Relaxed structures from a DFT study of Al on Ni's site paired with one Ni vacancy in Ni5Al3 (Cmmm)

They can include metastable forms and reference structures, such as a clean host or a free molecule. Learned potentials proposed many of the starting structures, and made any amorphous part.

A periodic cell (Al49Ni78), relaxed in r2SCAN:
127
Lattice="-6.5772 7.4016 -7.4559 -6.5772 -7.4016 7.4559 6.5772 7.4016 7.4559" pbc="T T T"
Al -6.555 5.761 -5.622
Ni -6.582 7.371 -3.757
Ni -4.907 5.557 -3.741
Al -3.301 7.431 -3.714
Al -3.317 2.045 -1.856
Al -9.839 2.063 -1.856
Ni -8.049 3.723 -1.877
Ni -5.104 3.722 -1.878
Al -3.289 5.349 -1.859
Al -6.586 5.768 -1.88
Ni -4.784 7.403 -1.869
Ni -1.802 7.423 -1.857
Al -3.318 9.473 -1.86
Al -9.812 0.019 0.013
Al -6.572 0.023 0.01
Ni -11.503 1.84 0.004
Ni -1.654 1.818 -0.017
Ni -8.133 1.878 0.015
Ni -5.015 1.866 -0.004
Ni -9.862 3.691 0.01
Al -6.573 3.744 0.003
Ni -3.297 3.692 -0.01
Ni -4.921 5.56 -0.006
Ni -1.643 5.562 -0.017
Ni -6.578 7.37 0.012
Al -3.307 7.432 -0.017
Ni -1.639 9.283 -0.022
Ni -1.651 12.936 -0.024
Ni -1.842 -0.056 1.807
Al -0.013 1.614 1.843
Al -3.308 2.038 1.831
Ni -1.49 3.684 1.827
Al -3.28 5.358 1.835
Al -0.01 5.759 1.838
Ni -1.812 7.452 1.813
Al 0.025 9.065 1.831
Al -3.317 9.486 1.831
Ni -1.482 11.115 1.83
Ni -11.322 0.008 1.854
Ni -4.813 -0.01 1.878
Ni -8.338 0.054 1.928
Al -9.861 2.081 1.875
Ni -8.037 3.722 1.893
Ni -5.088 3.723 1.868
Ni 1.429 3.684 1.903
Al -6.553 5.762 1.895
Ni -4.759 7.41 1.859
Ni 1.51 11.116 1.855
Al -6.591 -1.717 1.976
Al -6.547 1.742 1.989
Ni -1.664 1.758 3.649
Ni -1.649 5.62 3.641
Ni -9.854 -3.703 3.733
Ni -4.93 -1.862 3.744
Ni -1.667 -1.859 3.697
Al -3.296 -0.025 3.716
Ni 1.597 1.861 3.728
Ni -3.207 3.701 3.707
Ni 3.271 3.699 3.743
Ni 1.589 5.519 3.72
Ni -6.558 7.377 3.747
Al -3.277 7.422 3.712
Ni -0.004 7.426 3.685
Al 3.261 7.369 3.74
Ni -4.924 9.242 3.733
Ni -1.657 9.275 3.685
Ni 1.662 9.26 3.705
Al 0.004 11.136 3.691
Ni -8.228 -1.837 3.767
Ni -6.555 0.021 3.764
Ni -8.223 1.88 3.768
Ni -4.86 1.872 3.771
Al -6.534 3.735 3.774
Al -0.186 3.662 3.788
Ni -8.23 5.535 3.76
Ni -4.856 5.547 3.756
Al -0.073 5.678 5.496
Al -0.007 9.139 5.484
Ni -8.065 -3.717 5.602
Ni -5.093 -3.718 5.601
Al -3.291 -2.071 5.597
Al -6.563 -1.638 5.601
Ni -4.739 0.013 5.598
Ni -1.831 -0.02 5.588
Al -0.053 1.6 5.574
Al -6.546 1.664 5.6
Al -3.111 2.129 5.596
Ni -8.066 3.712 5.601
Ni -4.978 3.714 5.602
Ni 1.411 3.675 5.574
Al -3.099 5.286 5.601
Al 3.23 5.33 5.6
Al -6.544 5.762 5.599
Ni -4.714 7.389 5.604
Ni -1.769 7.42 5.568
Ni 1.73 7.393 5.565
Ni 4.75 7.376 5.603
Al -0.197 3.657 7.349
Ni -6.557 0.022 7.444
Ni -4.869 1.873 7.434
Ni 1.578 1.864 7.436
Al -6.535 3.714 7.435
Ni 3.252 3.707 7.436
Ni -4.859 5.547 7.439
Ni 1.48 5.502 7.435
Ni -6.559 7.378 7.445
Al 3.217 7.369 7.436
Al -6.575 -3.718 7.452
Ni -4.937 -1.864 7.46
Ni -1.653 -1.855 7.47
Al -3.293 -0.023 7.467
Ni -1.643 1.752 7.516
Ni -3.189 3.707 7.477
Ni -1.558 5.623 7.524
Al -3.312 -2.089 9.337
Ni -4.767 -0.01 9.316
Al -0.013 1.613 9.343
Al -3.274 2.04 9.331
Ni -1.468 3.675 9.349
Ni 1.408 3.675 9.272
Al 3.231 5.317 9.283
Al -3.245 5.363 9.329
Ni -1.821 -0.056 9.36
Ni -1.658 1.817 11.21
Al 0.001 3.666 11.21
Ni 3.272 3.698 11.169
Al 0.012 1.609 13.053

A periodic cell (Al49Ni78), relaxed in r2SCAN:
127
Lattice="-6.5772 7.4016 -7.4559 -6.5772 -7.4016 7.4559 6.5772 7.4016 7.4559" pbc="T T T"
Al -6.601 5.789 -5.6
Al -6.603 3.766 -3.774
Ni -4.91 5.583 -3.761
Ni -4.91 9.221 -3.761
Al -3.335 2.067 -1.859
Ni -8.049 3.735 -1.883
Ni -5.116 3.772 -1.916
Al -3.271 5.353 -1.876
Al -6.606 5.806 -1.903
Ni -4.753 7.402 -1.887
Ni -1.791 7.402 -1.855
Al -3.271 9.451 -1.876
Al -9.814 2.043 -1.838
Ni -5.039 1.927 -0.052
Al -9.771 0 0.018
Ni -0.018 0 0.015
Ni -11.489 1.816 0.02
Ni -1.709 1.826 0.014
Ni -8.078 1.861 0.008
Ni -9.831 3.675 0.008
Ni -3.321 3.713 -0.015
Al -0.013 3.661 0.014
Al -6.576 3.775 -0.016
Ni -1.641 5.541 0.002
Ni -4.935 5.583 -0.018
Al -3.277 7.402 -0.008
Ni -4.935 9.221 -0.018
Ni -1.641 9.263 0.001
Al -0.013 11.143 0.014
Al -3.467 0 0.078
Ni -1.516 3.685 1.847
Ni -1.516 11.119 1.847
Ni -11.317 0.001 1.852
Ni -8.226 0.001 1.889
Ni -1.887 0.001 1.858
Al -0.024 1.614 1.856
Al -9.804 2.044 1.854
Al -3.372 2.079 1.851
Ni -8.021 3.714 1.873
Ni -5.122 3.747 1.874
Ni 1.499 3.665 1.854
Al -3.301 5.35 1.853
Al 0.004 5.743 1.852
Al -6.585 5.789 1.877
Ni -4.761 7.402 1.863
Ni -1.806 7.402 1.855
Al 0.004 9.061 1.852
Al -3.301 9.454 1.853
Ni 1.499 11.139 1.854
Al -6.457 -1.699 1.974
Al -6.457 1.7 1.974
Al -3.511 0 3.615
Ni -9.847 -3.679 3.72
Ni -8.174 -1.847 3.74
Ni -1.73 -1.812 3.695
Al -9.818 0.001 3.711
Ni -0.017 0.001 3.697
Ni -8.174 1.848 3.74
Ni -1.73 1.813 3.695
Al -0.026 3.636 3.682
Ni -9.847 3.68 3.72
Ni -3.29 3.732 3.739
Ni -1.647 5.549 3.694
Ni 1.658 5.523 3.692
Al -3.278 7.402 3.73
Ni 0.016 7.402 3.696
Al 3.27 7.402 3.729
Ni -1.647 9.255 3.694
Ni 1.658 9.281 3.692
Ni -3.29 11.072 3.739
Ni -4.924 -1.95 3.813
Ni -6.487 0 3.762
Ni -4.924 1.95 3.813
Al -6.581 3.758 3.769
Ni -4.921 5.578 3.753
Ni -4.921 9.226 3.753
Ni -1.886 0 5.526
Ni 1.462 3.63 5.54
Al 0.006 5.653 5.467
Al 0.006 9.151 5.467
Ni -5.089 -3.769 5.641
Ni -8.069 -3.725 5.613
Al -3.298 -2.069 5.608
Al -6.566 -1.666 5.618
Ni -4.767 0 5.617
Al -0.029 1.597 5.553
Al -6.566 1.667 5.618
Al -3.298 2.07 5.608
Ni -8.069 3.726 5.613
Ni -1.472 3.668 5.572
Ni -5.089 3.77 5.641
Al 3.242 5.336 5.597
Al -3.237 5.359 5.618
Al -6.599 5.8 5.62
Ni -4.732 7.402 5.624
Ni -1.74 7.402 5.566
Ni 1.762 7.402 5.57
Ni 4.691 7.402 5.644
Ni -1.657 -1.833 7.448
Ni -0.019 0 7.443
Ni -1.657 1.834 7.448
Al 0.001 3.627 7.44
Ni 3.256 3.689 7.441
Ni 1.538 5.475 7.404
Al 0.057 7.402 7.421
Ni -4.928 -1.877 7.467
Ni -6.57 0 7.46
Al -3.291 0 7.453
Ni -4.928 1.878 7.467
Ni -3.254 3.728 7.464
Ni -1.501 5.542 7.464
Ni -4.911 5.586 7.476
Ni 4.868 5.577 7.47
Al -3.276 -2.073 9.313
Ni -4.764 0 9.307
Ni -1.829 0.001 9.325
Al -0.008 1.613 9.333
Al -3.276 2.074 9.313
Ni -1.444 3.688 9.329
Ni 1.455 3.656 9.33
Al 3.205 5.323 9.307
Al -3.227 5.358 9.31
Ni -1.672 -1.835 11.204
Ni -0.013 0.001 11.205
Ni -1.673 1.836 11.204
Al -0.004 3.644 11.225
Al -0.021 1.602 13.076

A periodic cell (Al49Ni78), relaxed in r2SCAN:
127
Lattice="-6.5772 7.4016 -7.4559 -6.5772 -7.4016 7.4559 6.5772 7.4016 7.4559" pbc="T T T"
Al -6.598 5.799 -5.616
Ni -4.919 5.598 -3.79
Ni -4.918 9.245 -3.762
Ni -9.845 3.689 -3.717
Ni -5.112 3.786 -1.967
Al -3.301 5.357 -1.87
Al -6.567 5.785 -1.886
Ni -4.757 7.415 -1.883
Ni -1.814 7.402 -1.859
Al -3.292 9.464 -1.868
Al -9.807 2.065 -1.847
Al -3.402 2.056 -1.839
Ni -7.981 3.713 -1.844
Al -9.789 0.018 -0.002
Al -6.478 0.04 -0.002
Al -3.429 0.01 -0.002
Ni -0.024 0.016 -0.002
Ni -11.496 1.843 -0.002
Ni -1.734 1.836 -0.002
Ni -8.061 1.869 -0.002
Ni -9.826 3.675 -0.002
Al -6.394 3.654 -0.002
Ni -3.394 3.682 -0.002
Al -0.028 3.669 -0.002
Ni -8.175 5.53 -0.002
Ni -1.668 5.532 -0.002
Ni -4.928 5.588 -0.002
Al -3.288 7.41 -0.002
Ni -0.006 7.394 -0.002
Ni -4.935 9.24 -0.002
Ni -1.648 9.263 -0.002
Ni -11.325 0.021 1.829
Ni -1.886 0.009 1.833
Al -0.029 1.621 1.842
Al -9.807 2.065 1.842
Al -3.402 2.056 1.834
Ni -7.981 3.714 1.84
Ni -1.537 3.672 1.84
Ni 1.49 3.669 1.833
Al -0.013 5.736 1.839
Al 0.005 9.05 1.841
Ni -1.498 11.118 1.838
Ni 1.496 11.128 1.838
Ni -8.302 0.012 1.882
Ni -4.819 -0.049 1.944
Al -3.301 5.357 1.865
Al -6.567 5.785 1.882
Ni -4.757 7.415 1.879
Ni -1.814 7.402 1.855
Al -3.292 9.464 1.863
Al -6.572 -1.734 1.97
Al -6.517 1.735 1.973
Ni -5.112 3.786 1.962
Ni -9.872 -3.686 3.712
Ni -1.661 -1.839 3.712
Al -9.849 0.011 3.708
Al -3.297 -0.012 3.749
Ni -0.019 0.014 3.703
Ni -1.69 1.843 3.704
Ni -8.209 1.852 3.75
Ni -9.845 3.689 3.712
Ni -3.295 3.716 3.739
Al -0.019 3.659 3.678
Ni -1.653 5.546 3.7
Ni 1.654 5.506 3.661
Al -3.271 7.413 3.743
Ni 0.011 7.388 3.68
Ni -1.631 9.253 3.702
Ni 1.66 9.26 3.681
Al -0.014 11.146 3.669
Al -6.596 -3.743 3.773
Ni -8.23 -1.855 3.751
Ni -4.923 -1.896 3.79
Ni -6.566 -0.014 3.771
Ni -4.918 1.858 3.77
Al -6.591 3.744 3.782
Ni -4.919 5.598 3.785
Ni -4.918 9.245 3.758
Al 0.005 5.667 5.481
Ni 1.758 7.353 5.507
Al 0.061 9.136 5.479
Ni -8.115 -3.729 5.611
Ni -5.087 -3.733 5.618
Al -3.26 -2.088 5.611
Al -6.59 -1.665 5.612
Ni -4.766 -0.017 5.615
Ni -1.811 -0.006 5.591
Al -6.572 1.648 5.61
Al -0.006 1.626 5.566
Al -3.284 2.061 5.606
Ni -8.075 3.716 5.614
Ni -5.081 3.726 5.613
Ni -1.467 3.68 5.576
Ni 1.462 3.67 5.564
Al 3.249 5.334 5.589
Al -3.246 5.362 5.612
Al -6.598 5.799 5.611
Ni -4.748 7.423 5.622
Ni -1.725 7.414 5.569
Ni 4.691 7.41 5.618
Ni -4.933 -1.878 7.454
Al -3.273 -0.023 7.454
Ni 0.002 0.007 7.454
Ni -1.646 1.839 7.454
Ni -4.924 1.856 7.454
Al -6.576 3.726 7.454
Ni -3.262 3.72 7.454
Al 0.001 3.657 7.454
Ni 3.258 3.704 7.454
Ni 1.552 5.533 7.454
Ni -4.919 5.58 7.454
Ni -1.528 5.559 7.454
Ni 4.893 5.571 7.454
Al -3.26 -2.089 9.296
Ni -4.766 -0.017 9.292
Ni -1.811 -0.006 9.316
Al -0.006 1.626 9.341
Al -3.284 2.061 9.302
Ni -1.467 3.68 9.331
Ni 1.462 3.671 9.344
Al 3.249 5.334 9.318
Al -3.246 5.362 9.296
Ni -1.661 -1.839 11.195
Al -3.298 -0.012 11.158
Ni -0.019 0.014 11.205
Ni -1.69 1.843 11.203
Al -0.029 1.621 13.065

A periodic cell (Al49Ni78), relaxed in r2SCAN:
127
Lattice="-6.5772 7.4016 -7.4559 -6.5772 -7.4016 7.4559 6.5772 7.4016 7.4559" pbc="T T T"
Al -6.6 5.803 -5.587
Al -6.584 3.752 -3.757
Ni -4.914 5.582 -3.743
Ni -4.918 9.243 -3.741
Al -3.325 2.06 -1.861
Ni -8.049 3.728 -1.881
Ni -5.107 3.739 -1.888
Al -3.28 5.357 -1.868
Al -6.6 5.804 -1.892
Ni -4.76 7.422 -1.886
Ni -1.76 7.419 -1.868
Al -3.261 9.47 -1.873
Al -9.826 2.057 -1.842
Al -9.797 0.014 0.023
Ni -0.021 0.015 0.013
Ni -11.496 1.841 0.019
Ni -1.687 1.846 0.006
Ni -8.1 1.862 0.016
Ni -5.022 1.866 -0.012
Ni -9.826 3.68 0.014
Ni -3.319 3.708 -0.011
Al -0.014 3.674 0.02
Al -6.58 3.756 -0.022
Ni -1.645 5.542 -0.001
Ni -4.934 5.604 -0.041
Al -3.267 7.414 -0.023
Ni -4.929 9.239 -0.021
Ni -1.613 9.258 -0.013
Ni -3.288 11.095 -0.017
Al -0.004 11.13 0.023
Ni -4.802 -0.074 1.812
Ni -5.118 3.788 1.809
Al -3.3 5.356 1.845
Ni -4.752 7.418 1.85
Al -3.283 9.463 1.844
Ni -11.321 0.022 1.871
Ni -8.283 0.02 1.901
Ni -1.897 0.011 1.877
Al -0.03 1.618 1.866
Al -9.807 2.064 1.868
Al -3.402 2.055 1.871
Ni -7.985 3.708 1.897
Ni -1.537 3.669 1.86
Ni 1.491 3.667 1.871
Al -0.014 5.736 1.863
Al -6.571 5.796 1.868
Ni -1.811 7.401 1.851
Al 0.003 9.051 1.86
Ni -1.493 11.12 1.857
Ni 1.493 11.132 1.864
Al -6.568 -1.744 1.955
Al -6.446 1.722 2.013
Ni -9.864 -3.692 3.727
Ni -1.696 -1.819 3.714
Al -9.828 0.02 3.728
Al -3.441 0.036 3.729
Ni -0.021 0.015 3.716
Ni -1.733 1.83 3.714
Ni -8.149 1.87 3.75
Al -0.03 3.648 3.697
Ni -9.843 3.686 3.727
Ni -3.375 3.683 3.726
Ni -8.21 5.549 3.741
Ni -1.679 5.53 3.702
Ni 1.652 5.525 3.702
Ni -4.901 5.595 3.741
Al -3.276 7.414 3.727
Ni -0.005 7.393 3.701
Al 3.283 7.388 3.725
Ni -4.914 9.242 3.74
Ni -1.649 9.261 3.703
Ni 1.652 9.26 3.702
Ni -3.291 11.094 3.728
Ni -8.213 -1.85 3.753
Ni -4.933 -1.89 3.753
Ni -6.495 0.002 3.757
Al -6.456 3.731 3.757
Al -0.016 5.654 5.477
Al 0.002 9.133 5.485
Ni -8.066 -3.715 5.606
Ni -5.091 -3.732 5.619
Al -3.295 -2.075 5.607
Al -6.568 -1.67 5.613
Ni -1.88 0.013 5.56
Al -0.029 1.617 5.566
Al -6.486 1.657 5.571
Al -3.38 2.061 5.57
Ni -8.008 3.708 5.581
Ni -1.518 3.661 5.569
Ni 1.469 3.66 5.562
Al 3.279 5.321 5.587
Al -3.267 5.361 5.613
Al -6.568 5.796 5.608
Ni -4.734 7.419 5.621
Ni -1.759 7.4 5.574
Ni 1.755 7.388 5.557
Ni 4.744 7.401 5.596
Ni -4.762 -0.063 5.671
Ni -5.097 3.783 5.672
Ni -0.021 0.016 7.44
Ni -1.68 1.843 7.443
Al -0.019 3.644 7.434
Ni 1.554 5.496 7.409
Al 3.245 7.39 7.431
Ni -4.929 -1.898 7.498
Ni -1.646 -1.837 7.454
Ni -6.567 -0.013 7.463
Al -3.287 -0.01 7.478
Ni -4.934 1.86 7.466
Ni -3.283 3.721 7.464
Ni -1.556 5.538 7.454
Ni -4.92 5.603 7.499
Ni 4.92 5.562 7.454
Al 0.014 7.394 7.454
Al -3.261 -2.087 9.326
Ni -4.771 -0.013 9.322
Ni -1.817 0 9.328
Al -0.007 1.623 9.321
Al -3.291 2.063 9.319
Ni -1.469 3.679 9.326
Ni 1.464 3.661 9.312
Al 3.251 5.328 9.299
Al -3.244 5.362 9.318
Ni 0.005 0.01 11.194
Ni -1.666 1.841 11.197
Al 0 3.657 11.211
Al -0.005 1.624 13.065

A periodic cell (Al49Ni78), relaxed in r2SCAN:
127
Lattice="-6.5772 7.4016 -7.4559 -6.5772 -7.4016 7.4559 6.5772 7.4016 7.4559" pbc="T T T"
Al -6.733 5.835 -5.599
Ni -4.968 5.576 -3.759
Ni -3.305 3.722 -3.737
Ni -8.241 5.481 -3.686
Al -3.314 7.401 -3.746
Ni -3.305 11.08 -3.737
Al -3.308 2.064 -1.863
Ni -5.107 3.718 -1.871
Al -3.311 5.356 -1.877
Al -6.588 5.76 -1.861
Ni -4.774 7.401 -1.862
Ni -1.814 7.401 -1.875
Al -3.311 9.447 -1.877
Al -9.856 2.041 -1.838
Ni -8.043 3.672 -1.84
Ni -1.66 1.91 -0.057
Ni -1.66 12.893 -0.057
Al -9.854 0 0.017
Al -6.549 0 0.015
Ni -8.14 1.839 0.017
Ni -4.962 1.846 0.015
Ni -9.861 3.673 0.007
Al -6.561 3.715 0.012
Ni -3.302 3.722 -0.015
Ni -8.225 5.545 0.011
Ni -4.939 5.567 0.002
Ni -1.637 5.557 -0.016
Al -3.285 7.401 -0.005
Ni -4.939 9.235 0.002
Ni -1.637 9.245 -0.016
Ni -3.302 11.08 -0.015
Al -3.171 0 0.095
Ni 1.468 3.674 1.849
Ni 1.468 11.129 1.849
Ni -11.423 0 1.851
Ni -8.33 0 1.882
Ni -4.767 0 1.894
Al -0.156 1.566 1.857
Al -9.862 2.043 1.853
Al -3.272 2.083 1.852
Ni -8.05 3.701 1.876
Ni -5.088 3.724 1.873
Ni -1.478 3.701 1.851
Al -3.281 5.349 1.855
Al -6.581 5.77 1.877
Al 0.007 5.757 1.852
Ni -4.762 7.401 1.866
Ni -1.803 7.401 1.854
Al 0.007 9.045 1.852
Al -3.281 9.454 1.855
Ni -1.478 11.101 1.851
Al -6.551 -1.723 1.97
Al -6.551 1.723 1.97
Al -3.106 0 3.619
Al -6.555 -3.712 3.745
Ni -8.236 -1.837 3.733
Ni -4.859 -1.833 3.735
Ni -6.561 0 3.738
Ni -0.072 0 3.738
Ni -8.236 1.836 3.733
Ni -4.859 1.833 3.735
Ni 1.609 1.825 3.697
Al -6.555 3.712 3.745
Ni -3.287 3.73 3.741
Al 0.003 3.685 3.708
Ni 1.663 5.544 3.707
Ni -4.923 5.567 3.737
Ni -1.646 5.556 3.715
Al -3.278 7.401 3.73
Ni 0.017 7.401 3.711
Al 3.284 7.401 3.726
Ni -4.923 9.235 3.737
Ni -1.646 9.246 3.715
Ni 1.663 9.258 3.707
Ni -3.287 11.073 3.741
Al 0.003 11.118 3.708
Ni -1.663 1.92 3.77
Ni -4.706 0 5.542
Al 0.024 5.692 5.504
Al 0.024 9.111 5.504
Ni -8.063 -3.666 5.565
Ni -5.085 -3.709 5.6
Al -3.273 -2.07 5.608
Al -6.55 -1.629 5.578
Ni -1.818 0 5.601
Al -6.55 1.628 5.578
Al -0.011 1.641 5.595
Al -3.273 2.07 5.608
Ni -8.063 3.665 5.565
Ni -5.085 3.708 5.6
Ni -1.466 3.729 5.616
Ni 1.47 3.683 5.585
Al 3.269 5.336 5.593
Al -3.279 5.36 5.618
Al -6.586 5.762 5.581
Ni -4.757 7.401 5.597
Ni -1.763 7.401 5.588
Ni 1.812 7.401 5.613
Ni 4.741 7.401 5.595
Al -6.579 -3.698 7.443
Ni -4.924 -1.859 7.448
Ni -6.558 0 7.442
Ni -4.924 1.859 7.448
Al -6.579 3.697 7.443
Ni 6.51 7.401 7.433
Ni -4.971 -5.573 7.472
Al -3.293 0 7.453
Ni -0.011 0 7.46
Ni -1.648 1.856 7.466
Ni -3.284 3.728 7.463
Al 0.016 3.686 7.468
Ni -4.971 5.572 7.472
Ni -1.562 5.562 7.473
Ni 1.615 5.555 7.471
Al -3.294 -2.075 9.311
Ni -4.759 0 9.311
Ni -1.822 0 9.32
Al -0.004 1.631 9.333
Al -3.294 2.074 9.311
Ni -1.473 3.7 9.332
Ni 1.49 3.676 9.329
Al 3.305 5.318 9.307
Al -3.285 5.358 9.309
Ni -1.665 -1.861 11.187
Ni -0.013 0 11.189
Ni -1.665 1.86 11.187
Al -0.009 1.639 13.037

A periodic cell (Al49Ni78), relaxed in r2SCAN:
127
Lattice="-6.5772 7.4016 -7.4559 -6.5772 -7.4016 7.4559 6.5772 7.4016 7.4559" pbc="T T T"
Al -6.578 5.772 -5.608
Ni -4.929 5.559 -3.743
Ni -4.929 9.246 -3.743
Al -9.841 2.061 -1.856
Al -3.315 2.061 -1.856
Ni -8.044 3.718 -1.872
Ni -5.113 3.718 -1.872
Al -3.303 5.345 -1.861
Al -6.578 5.772 -1.873
Ni -4.771 7.402 -1.867
Al -3.303 9.459 -1.861
Ni -1.846 7.402 -1.832
Al -6.578 0.001 0.013
Ni -1.652 1.85 -0.007
Ni -11.505 1.85 -0.007
Ni -8.141 1.858 0.004
Ni -5.016 1.858 0.004
Ni -9.848 3.696 -0.002
Al -6.579 3.726 0.009
Ni -3.308 3.696 -0.002
Ni -4.94 5.556 0.005
Ni -1.653 5.552 -0.007
Al -3.313 7.402 0.011
Ni -1.653 9.252 -0.007
Ni -11.33 0.001 1.849
Ni -1.827 0 1.849
Al -0.001 1.631 1.848
Ni -1.488 3.693 1.846
Ni 1.485 3.693 1.846
Al -0.001 5.759 1.846
Al -0.001 9.045 1.846
Ni -1.488 11.111 1.846
Ni 1.485 11.111 1.846
Ni -8.366 0.001 1.863
Ni -4.791 0.001 1.863
Al -9.845 2.054 1.856
Al -3.312 2.054 1.856
Ni -8.046 3.704 1.88
Ni -5.111 3.704 1.88
Al -3.299 5.336 1.857
Al -6.578 5.765 1.881
Ni -4.77 7.402 1.877
Ni -1.815 7.402 1.851
Al -3.299 9.468 1.857
Al -6.578 -1.666 2.012
Al -6.579 1.667 2.012
Ni -1.651 -1.843 3.713
Al -9.861 0.001 3.728
Al -3.297 0.001 3.728
Ni -0.001 0.001 3.715
Ni -1.651 1.844 3.713
Ni -3.283 3.704 3.727
Al -0.001 3.676 3.697
Ni 3.28 3.704 3.727
Ni -1.654 5.55 3.701
Ni 1.651 5.55 3.702
Ni -4.923 5.552 3.741
Al -3.285 7.402 3.726
Ni -0.001 7.402 3.7
Al 3.282 7.402 3.726
Ni -4.923 9.252 3.741
Ni -1.654 9.254 3.701
Ni 1.651 9.254 3.702
Ni -3.283 11.1 3.727
Al -0.001 11.128 3.697
Ni 3.28 11.1 3.727
Al -6.579 -3.705 3.758
Ni -8.23 -1.846 3.755
Ni -4.927 -1.847 3.755
Ni -8.23 1.848 3.755
Ni -4.927 1.848 3.755
Al -6.578 3.707 3.758
Al -0.001 5.679 5.492
Al -0.001 9.125 5.492
Ni -8.072 -3.697 5.599
Ni -5.085 -3.697 5.598
Al -3.277 -2.056 5.595
Al -6.578 -1.589 5.555
Ni -4.733 0.001 5.625
Ni -1.808 0.001 5.588
Al -6.578 1.59 5.555
Al -0.001 1.631 5.583
Al -3.277 2.058 5.595
Ni -8.072 3.698 5.599
Ni -5.085 3.699 5.598
Ni -1.467 3.685 5.584
Ni 1.464 3.685 5.583
Al -3.264 5.342 5.6
Al 3.262 5.342 5.6
Al -6.578 5.765 5.596
Ni -4.752 7.402 5.595
Ni -1.765 7.402 5.573
Ni 1.763 7.402 5.573
Ni 4.75 7.402 5.595
Al -6.578 -3.693 7.443
Ni -4.926 -1.849 7.449
Ni -6.578 0.001 7.433
Ni -4.926 1.85 7.449
Al -6.578 3.694 7.443
Ni -4.928 5.553 7.449
Ni 4.925 5.553 7.449
Al -3.263 7.402 7.447
Al 3.26 7.402 7.447
Ni -1.639 -1.846 7.461
Al -3.266 0.001 7.467
Ni -0.001 0.001 7.462
Ni -1.639 1.847 7.461
Ni 1.637 1.847 7.461
Ni -3.271 3.707 7.454
Al -0.001 3.677 7.465
Ni 3.269 3.707 7.454
Ni -1.564 5.545 7.46
Ni 1.561 5.545 7.46
Al -3.281 -2.066 9.313
Ni -4.765 0.001 9.307
Ni -1.809 0.001 9.333
Al -0.001 1.638 9.337
Al -3.281 2.067 9.313
Ni -1.468 3.699 9.336
Ni 1.466 3.699 9.336
Al -3.268 5.348 9.312
Al 3.265 5.348 9.312
Ni -1.657 -1.849 11.197
Ni -0.001 0.001 11.196
Ni -1.657 1.85 11.197
Al -0.001 1.637 13.052
Ni -0.001 0 14.904

A periodic cell (Al49Ni78), relaxed in r2SCAN:
127
Lattice="-6.5772 7.4016 -7.4559 -6.5772 -7.4016 7.4559 6.5772 7.4016 7.4559" pbc="T T T"
Al -6.579 5.781 -5.593
Al -6.579 3.731 -3.749
Ni -4.92 5.566 -3.735
Ni -4.914 9.24 -3.738
Al -9.842 2.058 -1.86
Al -3.316 2.058 -1.86
Ni -8.055 3.725 -1.88
Ni -5.103 3.725 -1.88
Al -3.266 5.341 -1.876
Al -6.579 5.788 -1.875
Ni -4.749 7.407 -1.874
Ni -1.764 7.393 -1.85
Al -3.265 9.46 -1.871
Ni -0.002 0.005 0.004
Ni -11.492 1.839 0.007
Ni -8.137 1.849 -0.019
Ni -5.021 1.849 -0.019
Ni -1.666 1.839 0.007
Ni -9.849 3.691 -0.004
Ni -3.309 3.691 -0.004
Al -0.002 3.667 0.018
Al -6.579 3.761 -0.02
Ni -1.659 5.536 0.013
Ni -4.917 5.572 -0.012
Al -3.283 7.407 -0.004
Ni -0.002 7.391 0.015
Ni -4.928 9.248 -0.01
Ni -1.649 9.255 0.015
Al -0.002 11.132 0.018
Al -6.579 -0.104 0.114
Ni -11.322 0.007 1.863
Ni -8.327 -0.002 1.863
Ni -4.831 -0.002 1.863
Ni -1.836 0.007 1.863
Al -0.002 1.625 1.863
Al -6.579 1.812 1.863
Al -9.812 2.047 1.863
Al -3.346 2.047 1.862
Ni -8.051 3.745 1.863
Ni -5.107 3.745 1.862
Ni -1.504 3.678 1.863
Ni 1.501 3.678 1.863
Al -3.293 5.346 1.863
Al -0.002 5.742 1.862
Al -6.579 5.791 1.863
Ni -4.762 7.412 1.862
Ni -1.813 7.399 1.863
Al -0.002 9.049 1.862
Al -3.303 9.466 1.863
Ni -1.497 11.117 1.862
Ni 1.493 11.117 1.863
Al -6.579 -0.104 3.611
Ni -8.188 -1.876 3.732
Ni -4.97 -1.876 3.732
Ni -1.66 -1.835 3.721
Al -9.831 0 3.728
Al -3.327 0 3.728
Ni -0.002 0.005 3.721
Ni -8.137 1.849 3.744
Ni -5.021 1.849 3.744
Ni -1.667 1.839 3.718
Ni -9.849 3.691 3.729
Ni -3.309 3.691 3.729
Al -0.002 3.666 3.707
Al -6.579 3.761 3.745
Ni -1.659 5.536 3.712
Ni 1.655 5.536 3.712
Ni -4.917 5.572 3.737
Al -3.283 7.407 3.729
Ni -0.002 7.391 3.71
Al 3.279 7.407 3.729
Ni -4.928 9.248 3.736
Ni -1.649 9.255 3.711
Ni 1.646 9.255 3.711
Ni 3.288 11.102 3.726
Al -0.002 5.67 5.513
Al -0.002 9.102 5.513
Ni -8.053 -3.731 5.594
Ni -5.105 -3.732 5.594
Al -3.315 -2.06 5.58
Ni -4.816 -0.009 5.606
Ni -1.832 0.005 5.581
Al -0.002 1.629 5.586
Al -3.315 2.058 5.585
Ni -8.055 3.725 5.605
Ni -5.103 3.725 5.605
Ni -1.476 3.67 5.587
Ni 1.472 3.67 5.587
Al -3.266 5.341 5.601
Al 3.263 5.341 5.601
Al -6.579 5.788 5.6
Ni -4.749 7.407 5.6
Ni -1.764 7.393 5.575
Ni 1.76 7.393 5.575
Ni 4.746 7.407 5.6
Al -6.579 -1.731 5.668
Al -6.579 1.7 5.668
Ni -1.664 -1.829 7.444
Ni -1.653 1.847 7.446
Ni -1.611 5.525 7.449
Ni 1.607 5.525 7.449
Ni -4.922 -1.866 7.469
Al -3.298 0.006 7.452
Ni -0.002 0.007 7.451
Ni -4.931 1.854 7.471
Ni -3.289 3.701 7.455
Al -0.002 3.711 7.488
Ni 3.286 3.701 7.455
Ni -4.921 5.566 7.46
Ni 4.917 5.566 7.46
Al -3.254 7.401 7.453
Al 3.25 7.401 7.453
Al -3.288 -2.056 9.319
Ni -4.768 -0.002 9.318
Ni -1.819 0.01 9.318
Al -0.002 1.652 9.319
Al -3.278 2.065 9.319
Ni -1.501 3.698 9.319
Ni 1.497 3.698 9.318
Al -3.258 5.358 9.319
Al 3.254 5.359 9.318
Al -0.002 3.711 11.149
Ni -1.664 -1.829 11.193
Ni -0.002 0.008 11.186
Ni -1.653 1.847 11.191
Ni 3.286 3.701 11.182
Al -0.002 1.63 13.051
